Relaxed structures: BiOCl on MoO3

In the stack, the two sheets are strained by up to about 3% to share a cell.

The stack (Bi10Cl10Mo10O40), relaxed in r2SCAN+rVV10:
70
Lattice="8.4517 0 0 0.1798 8.5836 0 0 0 28.5287" pbc="T T F"
O 5.889 1.176 7.042
O 2.542 2.894 7.042
O 7.648 4.613 7.043
O 4.301 6.331 7.043
O 0.962 8.042 7.043
Mo 5.826 1.056 8.706
Mo 2.481 2.773 8.706
Mo 7.584 4.492 8.706
Mo 4.242 6.209 8.707
Mo 0.898 7.923 8.707
O 1.684 1.221 8.945
O 6.791 2.938 8.946
O 3.447 4.656 8.945
O 8.553 6.371 8.947
O 5.207 8.089 8.948
O 7.612 0.421 9.204
O 4.27 2.141 9.206
O 0.923 3.858 9.205
O 6.029 5.574 9.207
O 2.686 7.291 9.208
O 5.945 1.293 11.079
O 2.603 3.009 11.061
O 7.707 4.727 11.08
O 4.365 6.442 11.088
O 1.017 8.16 11.077
O 3.423 0.493 11.336
O 0.077 2.212 11.324
O 5.187 3.929 11.347
O 1.842 5.649 11.34
O 6.947 7.361 11.349
Mo 7.735 0.662 11.578
Mo 4.387 2.375 11.573
Mo 1.047 4.093 11.564
Mo 6.151 5.809 11.59
Mo 2.805 7.527 11.582
O 7.681 0.561 13.244
O 4.299 2.248 13.235
O 1.006 3.943 13.226
O 2.727 7.417 13.247
O 6.098 5.685 13.256
Cl 2.019 1.037 16.144
Cl 5.458 2.753 16.18
Cl 0.385 4.477 16.205
Cl 3.822 6.169 16.162
Cl 7.226 7.878 16.175
Bi 4.535 0.169 17.582
Bi 7.952 1.887 17.583
Bi 2.919 3.604 17.584
Bi 6.334 5.321 17.579
Bi 1.298 7.038 17.582
O 0.311 0.17 18.871
O 6.244 1.027 18.861
O 3.727 1.886 18.868
O 1.212 2.745 18.861
O 7.144 3.601 18.874
O 4.624 4.46 18.865
O 2.109 5.321 18.868
O 8.043 6.181 18.865
O 5.522 7.04 18.871
O 3.007 7.896 18.86
Bi 0.399 4.463 20.15
Bi 2.018 1.029 20.151
Bi 5.436 2.745 20.15
Bi 3.816 6.179 20.151
Bi 7.232 7.895 20.151
Cl 4.539 0.169 21.564
Cl 7.952 1.885 21.562
Cl 2.916 3.602 21.565
Cl 6.334 5.32 21.564
Cl 1.3 7.035 21.563
